Relaxed crystal structures

Sc3O2S2 (R-3m), relaxed in r2SCAN:
{"group": "R-3m", "cell": {"a": 3.568, "c": 28.22}, "sites": [["Sc", "3a", 0, 0, 0], ["Sc", "6c", 0, 0, 0.2128], ["O", "6c", 0, 0, 0.138], ["S", "6c", 0, 0, 0.389]]}

Zr2H3S2 (R-3m), relaxed in r2SCAN:
{"group": "R-3m", "cell": {"a": 3.535, "c": 26.846}, "sites": [["H", "3a", 0, 0, 0], ["H", "6c", 0, 0, 0.305], ["Zr", "6c", 0, 0, 0.3844], ["S", "6c", 0, 0, 0.1071]]}

ZrH2S (R3m), no spin, relaxed in r2SCAN:
{"group": "R3m", "cell": {"a": 3.46, "c": 13.13}, "sites": [["Zr", "3a", 0, 0, 0], ["S", "3a", 0, 0, 0.2048], ["H", "3a", 0, 0, 0.6904], ["H", "3a", 0, 0, 0.3929]]}

Zr2H3S2 (R3m), relaxed in r2SCAN:
{"group": "R3m", "cell": {"a": 3.494, "c": 24.019}, "sites": [["Zr", "3a", 0, 0, 0], ["Zr", "3a", 0, 0, 0.1535], ["S", "3a", 0, 0, 0.2646], ["S", "3a", 0, 0, 0.4095], ["H", "3a", 0, 0, 0.6715], ["H", "3a", 0, 0, 0.8298], ["H", "3a", 0, 0, 0.5156]]}

Zr2H3S2 (R3m), relaxed in r2SCAN:
{"group": "R3m", "cell": {"a": 3.486, "c": 24.311}, "sites": [["Zr", "3a", 0, 0, 0], ["Zr", "3a", 0, 0, 0.4896], ["S", "3a", 0, 0, 0.5986], ["S", "3a", 0, 0, 0.7443], ["H", "3a", 0, 0, 0.3372], ["H", "3a", 0, 0, 0.1647], ["H", "3a", 0, 0, 0.8499]]}

Sc3C2S2 (C2/m), relaxed in r2SCAN:
{"group": "C2/m", "cell": {"a": 6.469, "b": 3.536, "c": 9.34, "beta": 95.13}, "sites": [["Sc", "2c", 0, 0, 0.5], ["Sc", "4i", 0.6405, 0, 0.1462], ["C", "4i", 0.9247, 0, 0.0439], ["S", "4i", 0.3099, 0, 0.3367]]}

Ti3N2S2 (P-3m1), relaxed in r2SCAN:
{"group": "P-3m1", "cell": {"a": 3.093, "c": 11.336}, "sites": [["Ti", "1a", 0, 0, 0], ["Ti", "2d", "2/3", "1/3", 0.212], ["N", "2d", "1/3", "2/3", 0.1037], ["S", "2d", "1/3", "2/3", 0.3519]]}

Sc3H2S2 (R-3m), relaxed in r2SCAN:
{"group": "R-3m", "cell": {"a": 3.565, "c": 26.653}, "sites": [["Sc", "3a", 0, 0, 0], ["Sc", "6c", 0, 0, 0.2154], ["H", "6c", 0, 0, 0.1397], ["S", "6c", 0, 0, 0.3918]]}

Ti3N2S2 (R-3m), relaxed in r2SCAN:
{"group": "R-3m", "cell": {"a": 3.419, "c": 27.618}, "sites": [["Ti", "3a", 0, 0, 0], ["Ti", "6c", 0, 0, 0.1255], ["N", "6c", 0, 0, 0.1979], ["S", "6c", 0, 0, 0.3871]]}

Ti3B2S2 (P-6m2), relaxed in r2SCAN:
{"group": "P-6m2", "cell": {"a": 3.157, "c": 9.691}, "sites": [["Ti", "1a", 0, 0, 0], ["Ti", "2g", 0, 0, 0.3416], ["S", "2h", "1/3", "2/3", 0.1677], ["B", "1d", "1/3", "2/3", 0.5], ["B", "1f", "2/3", "1/3", 0.5]]}

Sc3O2S2 (C2/m), relaxed in r2SCAN:
{"group": "C2/m", "cell": {"a": 11.881, "b": 3.491, "c": 5.858, "beta": 113.81}, "sites": [["Sc", "2a", 0, 0, 0], ["Sc", "4i", 0.2361, 0, 0.7123], ["O", "4i", 0.1679, 0, 0.3267], ["S", "4i", 0.3978, 0, 0.1821]]}

Sc3O2S2 (P-6m2), relaxed in r2SCAN:
{"group": "P-6m2", "cell": {"a": 3.552, "c": 18.945}, "sites": [["S", "1c", "1/3", "2/3", 0], ["Sc", "2g", 0, 0, 0.0946], ["O", "2i", "2/3", "1/3", 0.1216], ["O", "2g", 0, 0, 0.2083], ["Sc", "2i", "2/3", "1/3", 0.2341], ["S", "2h", "1/3", "2/3", 0.331], ["Sc", "2i", "2/3", "1/3", 0.4151], ["S", "1b", 0, 0, 0.5]]}
